Relaxed structures from a DFT study of Zr on In's site in In3AlAs4 (P-43m)

They can include metastable forms and reference structures, such as a clean host or a free molecule. Learned potentials proposed many of the starting structures, and made any amorphous part.

A periodic cell (Al6As24In17Zr, charge +1), relaxed in r2SCAN+rVV10:
48
Lattice="-5.9727 -5.9727 5.9727 -5.9727 5.9727 5.9727 -5.9727 0 -11.9455" pbc="T T T"
As -7.379 1.426 -7.402
In -8.948 -2.972 -5.993
In -8.971 3.003 -5.952
Al -5.953 -0.015 -5.947
As -13.349 -1.425 -4.56
As -10.545 -4.54 -4.538
As -7.397 -1.442 -4.538
As -10.511 1.428 -4.541
As -4.545 1.434 -4.527
Zr -11.947 -2.97 -2.978
In -8.937 0.009 -3.001
In -2.984 -0.009 -2.988
In -11.942 2.995 -2.987
In -5.974 2.988 -2.972
As -10.532 -1.417 -1.412
As -4.536 -1.427 -1.425
As -13.375 1.431 -1.431
As -7.401 1.423 -1.424
As -10.516 4.534 -1.417
In -8.944 -3.007 0.021
Al -11.957 0.032 0.033
Al -5.966 -0.004 -0.002
In -8.954 2.978 0.003
As -13.374 -1.423 1.44
As -7.399 -1.425 1.426
As -10.505 1.435 1.444
As -4.544 1.433 1.431
As -7.405 4.542 1.425
In -5.964 -2.989 2.97
In -14.928 -0.013 3.014
In -8.955 -0.01 2.987
In -2.986 -0.016 2.958
In -11.93 2.989 2.998
In -5.98 2.989 2.975
As -7.398 -4.539 4.526
As -10.515 -1.422 4.548
As -4.54 -1.426 4.534
As -13.369 1.434 4.541
As -7.404 1.435 4.53
As -4.546 4.536 4.539
In -8.972 -3.007 5.949
Al -5.954 0.03 5.94
Al -5.993 5.959 5.948
Al -11.951 -0.003 5.977
In -8.961 2.977 5.965
As -10.509 1.421 7.395
As -7.399 4.531 7.389
In -8.971 0.006 8.971

A periodic cell (Al6As24In17Zr, charge -1, atomic moments summing to 1.2 μB), relaxed in r2SCAN+rVV10:
48
Lattice="-5.9727 -5.9727 5.9727 -5.9727 5.9727 5.9727 -5.9727 0 -11.9455" pbc="T T T"
In -8.934 -0.012 -8.938
As -7.381 1.387 -7.363
In -8.98 -3.011 -5.977
In -8.94 2.967 -5.97
Al -5.996 -0.043 -5.929
As -10.545 -4.572 -4.568
As -13.331 -1.401 -4.579
As -7.426 -1.462 -4.511
As -10.515 1.439 -4.541
As -4.541 1.415 -4.536
Zr -11.95 -2.988 -2.976
In -8.972 -0.003 -2.966
In -2.984 -0.007 -2.988
In -11.943 2.99 -2.981
In -5.996 -2.987 -2.939
As -16.456 -1.448 -1.46
As -10.549 -1.391 -1.4
As -4.543 -1.424 -1.415
As -13.373 1.436 -1.43
As -7.389 1.433 -1.428
As -10.516 4.539 -1.414
In -8.986 -2.958 -0.002
Al -11.933 0.044 0.03
Al -5.961 0.011 0.013
In -8.958 2.978 -0.002
As -13.359 -1.425 1.429
As -7.397 -1.425 1.433
As -4.504 1.425 1.42
As -7.398 4.542 1.421
As -10.518 1.464 1.468
In -11.939 -2.987 2.981
In -5.974 -2.986 2.99
In -14.951 -0.01 2.955
In -8.958 0.002 2.985
In -5.941 2.988 2.952
As -7.4 -4.558 4.534
As -10.521 -1.421 4.54
As -4.551 -1.424 4.54
As -7.395 1.459 4.506
As -13.41 1.42 4.556
Al -5.976 0.041 5.942
Al -5.946 5.938 5.935
In -8.929 -2.957 5.966
Al -11.958 0.009 5.966
In -8.955 2.979 5.972
As -10.525 1.435 7.396
As -7.393 4.535 7.387
In -8.933 -0.002 8.922

A periodic cell (Al6As24In17Zr, atomic moments summing to 0.6 μB), relaxed in r2SCAN+rVV10:
48
Lattice="-5.9727 -5.9727 5.9727 -5.9727 5.9727 5.9727 -5.9727 0 -11.9455" pbc="T T T"
In -8.947 -0.022 -8.956
As -7.371 1.384 -7.383
In -8.975 -2.995 -5.969
In -8.942 2.981 -5.977
Al -5.973 -0.039 -5.935
As -10.552 -4.58 -4.555
As -7.416 -1.454 -4.518
As -10.503 1.439 -4.547
As -4.541 1.427 -4.537
Zr -11.949 -2.976 -2.978
In -5.978 -2.982 -2.954
In -8.957 0.005 -2.979
In -2.984 -0.001 -2.987
In -11.942 2.989 -2.986
As -10.544 -1.386 -1.397
As -4.538 -1.422 -1.421
As -13.383 1.44 -1.425
As -7.392 1.432 -1.428
As -10.511 4.53 -1.416
In -8.969 -2.984 -0.005
Al -11.946 0.048 0.039
Al -5.964 0.005 0.003
In -8.953 2.977 0.003
As -13.364 -1.428 1.432
As -7.403 -1.426 1.423
As -4.522 1.423 1.429
As -7.403 4.548 1.422
As -10.511 1.456 1.464
In -11.936 -2.983 2.991
In -5.974 -2.985 2.981
In -14.94 -0.018 2.981
In -8.956 -0.005 2.986
In -5.96 2.992 2.956
As -7.4 -4.546 4.535
As -4.549 -1.43 4.542
As -13.391 1.423 4.543
As -7.4 1.456 4.509
As -10.512 -1.424 4.551
Al -5.966 0.047 5.934
Al -5.97 5.938 5.938
In -8.946 -2.985 5.973
Al -11.953 0.004 5.972
In -8.96 2.977 5.967
As -7.368 -1.39 7.369
As -10.52 1.432 7.398
As -7.401 4.528 7.389
In -8.954 0.005 8.947
As -10.498 -1.447 10.492

A periodic cell (Al12As48In35Zr, charge +1), relaxed in r2SCAN+rVV10:
96
Lattice="5.9727 11.9455 5.9727 5.9727 5.9727 -11.9455 -5.9727 11.9455 -5.9727" pbc="T T T"
As 1.41 19.35 -16.49
In 2.999 17.903 -14.909
As 1.423 16.477 -13.373
As 4.536 25.316 -13.368
In 2.997 14.931 -11.943
Al 0.014 17.896 -11.925
Al 5.974 17.919 -11.942
In 3 20.884 -11.924
As 4.562 10.512 -10.514
As 1.433 13.371 -10.521
As 7.394 13.385 -10.521
As -1.424 16.477 -10.514
As 4.544 16.496 -10.517
As 1.422 19.344 -10.507
As 4.54 22.468 -10.513
As 7.395 25.313 -10.521
Zr 5.973 8.957 -8.96
In 5.972 14.945 -8.958
In 2.99 17.92 -8.952
In 5.971 20.899 -8.958
In 2.98 23.891 -8.952
In 5.97 26.865 -8.961
In 2.975 11.966 -8.934
In 0.007 14.927 -8.949
As 4.563 7.406 -7.403
As 1.415 10.517 -7.403
As 7.38 10.512 -7.405
As -1.438 13.365 -7.402
As 4.549 13.386 -7.395
As 1.429 16.493 -7.399
As 7.4 16.497 -7.4
As 4.543 19.351 -7.396
As 1.427 22.464 -7.396
As 7.406 22.468 -7.405
As 4.549 25.312 -7.4
Al 0.002 5.976 -5.98
In 2.973 8.987 -5.954
Al -0.004 11.951 -5.966
Al 5.96 11.965 -5.951
In 2.985 14.941 -5.966
In 8.947 14.931 -5.977
In -2.972 14.957 -5.993
Al 0.002 17.921 -5.973
Al 5.97 17.918 -5.974
In 2.982 20.905 -5.971
In 8.945 20.882 -5.995
Al 5.973 23.883 -5.969
In 2.992 26.869 -5.975
As -1.44 10.517 -4.552
As 1.432 7.4 -4.547
As 4.548 10.523 -4.533
As 1.429 13.375 -4.546
As 7.4 13.379 -4.536
As -1.422 16.489 -4.541
As 4.546 16.496 -4.543
As 10.519 16.479 -4.549
As 1.426 19.346 -4.545
As 7.392 19.353 -4.541
As 4.539 22.465 -4.546
In 2.998 5.978 -2.989
In 0.006 8.97 -2.989
In 5.973 8.961 -2.974
In 2.985 11.958 -2.98
In 0.012 14.934 -2.985
In 5.969 14.941 -2.985
In 2.984 17.92 -2.989
In 8.946 17.903 -3.011
In -0.013 20.896 -2.995
In 5.956 20.906 -2.987
In 2.974 23.888 -2.993
As 1.424 4.548 -1.442
As -1.427 7.405 -1.44
As 4.543 7.403 -1.424
As 1.428 10.523 -1.427
As -1.422 13.379 -1.431
As 4.548 13.381 -1.427
As 1.431 16.493 -1.428
As 7.411 16.492 -1.424
As 4.54 19.346 -1.429
As 1.421 22.451 -1.437
Al 0.014 5.992 -0.021
In 2.989 8.967 -0.003
Al 5.971 11.946 -0.002
In 2.987 14.934 -0.003
Al -0.002 17.91 -0.004
In 2.976 20.897 -0.005
As 4.543 10.522 1.427
As 1.427 13.379 1.425
As 7.399 13.374 1.422
As 4.548 16.494 1.418
In 2.996 5.992 2.964
In 2.979 11.946 2.978
In 5.97 14.932 2.971
In 2.991 17.918 2.975
As 4.548 13.371 4.531
Al 5.958 11.923 5.951

A periodic cell (Al12As48In35Zr, atomic moments summing to 0.6 μB), relaxed in r2SCAN+rVV10:
96
Lattice="5.9727 11.9455 5.9727 5.9727 5.9727 -11.9455 -5.9727 11.9455 -5.9727" pbc="T T T"
As 1.389 19.316 -16.52
In 2.976 17.919 -14.939
As 1.429 16.481 -13.373
As 4.53 19.351 -13.379
As 4.53 25.313 -13.374
In 2.998 8.963 -11.944
Al 0.006 11.938 -11.943
In -2.982 14.924 -11.94
In 2.992 14.929 -11.949
Al 0.007 17.883 -11.91
Al 5.96 17.922 -11.948
In 2.973 20.91 -11.947
Al 5.965 23.886 -11.948
As 4.582 10.54 -10.543
As 1.44 13.365 -10.519
As -1.422 16.462 -10.495
As 4.54 16.492 -10.516
As 1.432 19.342 -10.505
As 7.389 19.349 -10.52
As 4.535 22.463 -10.517
In 2.999 5.976 -8.956
In 0.005 8.959 -8.958
Zr 5.973 8.955 -8.96
In 3 11.941 -8.96
In 8.943 11.941 -8.957
In 5.97 14.936 -8.959
In 8.949 17.919 -8.966
In 5.97 20.908 -8.957
In 2.984 23.894 -8.953
In 5.972 26.872 -8.96
In 0.009 14.91 -8.946
In 2.988 17.918 -8.95
As 4.585 7.373 -7.374
As 1.438 10.513 -7.4
As 7.359 10.542 -7.374
As -1.433 13.361 -7.398
As 4.54 13.384 -7.395
As 1.422 16.488 -7.397
As 7.4 16.491 -7.4
As 4.548 19.347 -7.395
As 1.426 22.461 -7.399
As 7.41 22.462 -7.402
As 4.55 25.315 -7.396
Al 0.005 5.976 -5.969
In 2.999 8.951 -5.975
Al 0.004 11.942 -5.974
In -2.996 14.92 -5.972
In 2.984 14.939 -5.968
In 8.951 14.93 -5.969
Al -0.011 17.912 -5.973
Al 5.979 17.92 -5.968
In 2.984 20.903 -5.972
Al 5.965 11.978 -5.938
As -1.435 10.521 -4.555
As 1.424 19.338 -4.552
As 1.435 7.404 -4.543
As 4.539 10.522 -4.536
As 1.425 13.377 -4.545
As 7.398 13.395 -4.518
As -1.443 16.485 -4.544
As 4.546 16.496 -4.541
As 10.517 16.482 -4.548
As 7.411 19.35 -4.54
As 4.547 22.458 -4.546
In 2.993 5.969 -2.988
In 0.003 8.973 -2.999
In 5.97 8.958 -2.985
In 2.981 11.951 -2.983
In -0.008 14.931 -2.988
In 5.97 14.95 -2.968
In 2.983 17.919 -2.985
In -0.014 20.886 -3.002
In 2.984 23.884 -2.992
As -1.428 7.417 -1.451
As 1.426 22.433 -1.455
As 1.431 4.545 -1.434
As 4.54 7.403 -1.426
As 1.42 10.526 -1.428
As 4.541 13.378 -1.425
As 1.423 16.489 -1.43
As 7.413 16.498 -1.417
As 4.549 19.343 -1.431
Al 0.007 6.002 -0.031
In 2.983 8.967 -0.004
Al 5.97 11.944 -0.002
In 2.98 14.933 0.001
In 2.984 20.896 -0.007
Al -0.005 23.853 -0.038
As 1.428 7.412 1.425
As 4.541 10.52 1.424
As 7.398 13.369 1.427
As 4.546 16.49 1.423
As 1.423 19.342 1.421
In 5.972 14.931 2.984
In 2.988 17.92 2.978
As 4.539 13.367 4.532

A periodic cell (Al6As24In17Zr, charge +1), relaxed in HSE06:
48
Lattice="-5.9727 -5.9727 5.9727 -5.9727 5.9727 5.9727 -5.9727 0 -11.9455" pbc="T T T"
As -7.369 1.433 -7.412
In -8.95 -2.972 -5.984
Al -5.949 -0.012 -5.951
In -8.967 3.003 -5.962
As -13.34 -1.434 -4.552
As -10.554 -4.531 -4.528
As -7.397 -1.439 -4.539
As -10.504 1.432 -4.54
As -4.542 1.438 -4.528
Zr -11.947 -2.971 -2.978
In -14.939 0.002 -2.974
In -8.943 0.002 -3
In -2.985 -0.007 -2.987
In -11.942 2.992 -2.987
In -5.973 2.988 -2.972
As -10.544 -1.426 -1.419
As -4.534 -1.432 -1.427
As -13.38 1.435 -1.432
As -7.408 1.424 -1.429
As -10.513 4.536 -1.425
In -8.946 -3.007 0.014
Al -11.965 0.029 0.031
Al -5.968 -0.004 -0.006
In -8.957 2.978 0.003
As -13.379 -1.429 1.442
As -7.402 -1.429 1.425
As -10.509 1.434 1.443
As -4.544 1.432 1.431
As -7.407 4.54 1.428
In -5.964 -2.987 2.972
In -14.929 -0.006 3.011
In -8.955 -0.01 2.986
In -2.986 -0.01 2.96
In -11.934 2.988 2.995
In -5.978 2.989 2.976
As -7.399 -4.535 4.526
As -10.511 -1.426 4.548
As -4.535 -1.429 4.535
As -13.368 1.433 4.541
As -7.402 1.434 4.53
As -4.546 4.539 4.538
Al -5.95 0.028 5.945
In -8.968 -3.008 5.955
Al -11.948 -0.004 5.98
In -8.957 2.977 5.967
Al -5.995 5.963 5.953
As -10.504 1.423 7.401
As -7.4 4.533 7.397

A periodic cell (Al6As24In17Zr, net moment 1 μB), relaxed in HSE06:
48
Lattice="-5.9727 -5.9727 5.9727 -5.9727 5.9727 5.9727 -5.9727 0 -11.9455" pbc="T T T"
In -8.947 -0.022 -8.956
As -7.371 1.384 -7.383
In -8.975 -2.995 -5.969
In -8.942 2.981 -5.977
Al -5.973 -0.039 -5.935
As -10.552 -4.58 -4.555
As -7.416 -1.454 -4.518
As -10.503 1.439 -4.547
As -4.541 1.427 -4.537
Zr -11.949 -2.976 -2.978
In -5.978 -2.982 -2.954
In -8.957 0.005 -2.979
In -2.984 -0.001 -2.987
In -11.942 2.989 -2.986
As -10.544 -1.386 -1.397
As -4.538 -1.422 -1.421
As -13.383 1.44 -1.425
As -7.392 1.432 -1.428
As -10.511 4.53 -1.416
In -8.969 -2.984 -0.005
Al -11.946 0.048 0.039
Al -5.964 0.005 0.003
In -8.953 2.977 0.003
As -13.364 -1.428 1.432
As -7.403 -1.426 1.423
As -4.522 1.423 1.429
As -7.403 4.548 1.422
As -10.511 1.456 1.464
In -11.936 -2.983 2.991
In -5.974 -2.985 2.981
In -14.94 -0.018 2.981
In -8.956 -0.005 2.986
In -5.96 2.992 2.956
As -7.4 -4.546 4.535
As -4.549 -1.43 4.542
As -13.391 1.423 4.543
As -7.4 1.456 4.509
As -10.512 -1.424 4.551
Al -5.966 0.047 5.934
Al -5.97 5.938 5.938
In -8.946 -2.985 5.973
Al -11.953 0.004 5.972
In -8.96 2.977 5.967
As -7.368 -1.39 7.369
As -10.52 1.432 7.398
As -7.401 4.528 7.389
In -8.954 0.005 8.947
As -10.498 -1.447 10.492

A periodic cell (Al6As24In17Zr, charge -1, net moment 2 μB), relaxed in HSE06:
48
Lattice="-5.9727 -5.9727 5.9727 -5.9727 5.9727 5.9727 -5.9727 0 -11.9455" pbc="T T T"
In -8.933 -0.01 -8.93
As -7.377 1.393 -7.372
In -8.978 -3.017 -5.97
In -8.939 2.958 -5.977
Al -6.001 -0.038 -5.934
As -10.545 -4.571 -4.565
As -13.335 -1.402 -4.576
As -7.429 -1.461 -4.508
As -10.513 1.437 -4.537
As -4.539 1.42 -4.541
Zr -11.948 -2.986 -2.98
In -8.977 -0.007 -2.958
In -2.985 -0.002 -2.987
In -11.942 2.989 -2.984
In -5.997 -2.985 -2.941
As -10.549 -1.397 -1.4
As -4.538 -1.427 -1.417
As -13.373 1.435 -1.434
As -7.39 1.437 -1.432
As -10.518 4.542 -1.42
In -8.985 -2.956 -0.006
Al -11.931 0.038 0.027
Al -5.962 0.011 0.011
In -8.962 2.98 -0.006
As -13.364 -1.432 1.427
As -7.399 -1.427 1.435
As -4.5 1.423 1.421
As -7.403 4.542 1.421
As -10.52 1.466 1.47
In -5.94 2.989 2.946
In -11.937 -2.985 2.977
In -5.975 -2.984 2.995
In -14.953 -0.008 2.952
In -8.957 0.005 2.985
As -7.401 -4.553 4.539
As -10.518 -1.424 4.537
As -4.549 -1.431 4.546
As -7.393 1.465 4.503
As -13.411 1.42 4.553
Al -5.981 0.037 5.946
Al -5.941 5.94 5.938
In -8.929 -2.955 5.972
Al -11.955 0.01 5.967
In -8.951 2.98 5.977
As -10.524 1.438 7.403
As -7.394 4.539 7.394
In -8.932 -0.007 8.922
As -10.483 -1.454 10.482

A periodic cell (Al6As24In17Zr, charge +1), relaxed in DD-RSH-CAM:
48
Lattice="-5.9727 -5.9727 5.9727 -5.9727 5.9727 5.9727 -5.9727 0 -11.9455" pbc="T T T"
As -7.361 1.435 -7.414
In -8.951 -2.974 -5.982
Al -5.949 -0.011 -5.952
In -8.965 3.001 -5.964
As -13.332 -1.435 -4.55
As -10.562 -4.529 -4.526
As -7.394 -1.435 -4.543
As -10.506 1.429 -4.543
As -4.545 1.436 -4.531
Zr -11.947 -2.971 -2.977
In -14.937 -0.001 -2.975
In -8.945 -0.001 -2.999
In -2.985 -0.006 -2.987
In -11.942 2.992 -2.987
In -5.974 2.988 -2.971
As -10.552 -1.427 -1.42
As -4.537 -1.429 -1.424
As -13.378 1.432 -1.43
As -7.406 1.42 -1.426
As -10.516 4.539 -1.423
In -8.948 -3.006 0.011
Al -11.966 0.028 0.03
Al -5.968 -0.004 -0.005
Al -0.022 -0.008 -0.019
In -8.958 2.978 0.002
As -13.377 -1.426 1.439
As -7.4 -1.427 1.421
As -10.511 1.43 1.439
As -4.547 1.429 1.429
As -7.405 4.543 1.425
In -5.963 -2.986 2.971
In -14.931 -0.004 3.009
In -8.955 -0.011 2.986
In -2.984 -0.008 2.961
In -11.934 2.988 2.994
In -5.977 2.989 2.977
As -7.396 -4.537 4.529
As -4.537 -1.426 4.538
As -13.366 1.43 4.543
As -7.399 1.43 4.533
As -4.549 4.542 4.542
As -10.513 -1.423 4.552
Al -5.949 0.027 5.946
In -8.966 -3.007 5.957
Al -11.948 -0.004 5.979
In -8.957 2.977 5.967
As -10.506 1.418 7.399
As -7.397 4.537 7.394

A periodic cell (Al6As24In17Zr, net moment 1 μB), relaxed in DD-RSH-CAM:
48
Lattice="-5.9727 -5.9727 5.9727 -5.9727 5.9727 5.9727 -5.9727 0 -11.9455" pbc="T T T"
In -8.942 -0.016 -8.956
As -7.358 1.392 -7.392
In -8.98 -2.998 -5.962
In -8.936 2.977 -5.984
Al -5.979 -0.035 -5.937
As -13.326 -1.397 -4.57
As -10.564 -4.572 -4.547
As -7.416 -1.454 -4.518
As -10.502 1.44 -4.548
As -4.545 1.426 -4.538
Zr -11.949 -2.976 -2.979
In -5.979 -2.983 -2.953
In -8.964 -0.002 -2.978
In -2.984 0 -2.987
In -11.942 2.988 -2.986
As -10.558 -1.393 -1.403
As -4.539 -1.422 -1.418
As -13.383 1.441 -1.424
As -7.394 1.427 -1.428
As -10.517 4.535 -1.416
In -8.976 -2.982 -0.008
Al -11.949 0.043 0.035
Al -5.964 0.005 0.003
In -8.956 2.977 0.001
As -13.367 -1.427 1.432
As -7.404 -1.427 1.421
As -4.519 1.423 1.426
As -7.402 4.549 1.419
As -10.517 1.453 1.46
In -11.938 -2.983 2.991
In -5.972 -2.983 2.98
In -14.947 -0.012 2.981
In -8.956 -0.002 2.986
In -5.959 2.992 2.953
As -7.395 -4.546 4.536
As -4.547 -1.429 4.543
As -13.393 1.422 4.546
As -7.393 1.453 4.512
As -4.526 4.524 4.52
As -10.511 -1.424 4.552
Al -5.965 0.042 5.939
Al -5.965 5.942 5.941
In -8.938 -2.982 5.976
Al -11.952 0.005 5.971
In -8.957 2.977 5.969
As -10.517 1.427 7.4
As -7.396 4.533 7.389
In -8.946 -0.002 8.947

A periodic cell (Al6As24In17Zr, charge -1, net moment 2 μB), relaxed in DD-RSH-CAM:
48
Lattice="-5.9727 -5.9727 5.9727 -5.9727 5.9727 5.9727 -5.9727 0 -11.9455" pbc="T T T"
In -8.931 -0.009 -8.929
As -7.368 1.395 -7.374
In -8.981 -3.017 -5.969
In -8.937 2.959 -5.978
Al -6.002 -0.037 -5.935
As -10.554 -4.568 -4.562
As -13.326 -1.405 -4.573
As -7.427 -1.458 -4.512
As -10.515 1.435 -4.54
As -4.542 1.417 -4.544
Zr -11.949 -2.987 -2.979
In -8.979 -0.009 -2.959
In -2.985 -0.002 -2.987
In -11.942 2.989 -2.983
In -5.998 -2.985 -2.94
As -10.559 -1.399 -1.403
As -4.541 -1.424 -1.413
As -13.372 1.433 -1.431
As -7.388 1.433 -1.43
As -10.521 4.546 -1.418
In -8.988 -2.956 -0.009
Al -11.932 0.038 0.026
Al -5.962 0.011 0.011
In -8.962 2.979 -0.007
As -13.361 -1.428 1.425
As -7.397 -1.425 1.431
As -4.502 1.42 1.418
As -7.4 4.544 1.418
As -10.523 1.463 1.467
In -5.939 2.989 2.946
In -11.937 -2.985 2.977
In -5.975 -2.984 2.995
In -14.955 -0.006 2.951
In -8.957 0.004 2.985
As -7.398 -4.556 4.542
As -10.52 -1.422 4.541
As -4.551 -1.428 4.549
As -7.389 1.462 4.506
As -13.41 1.417 4.556
Al -5.98 0.037 5.947
In -8.927 -2.955 5.974
Al -11.956 0.01 5.967
In -8.951 2.98 5.977
As -10.526 1.434 7.402
As -7.391 4.543 7.391
In -8.93 -0.009 8.922
As -10.485 -1.45 10.486
Al -11.913 -0.031 11.912
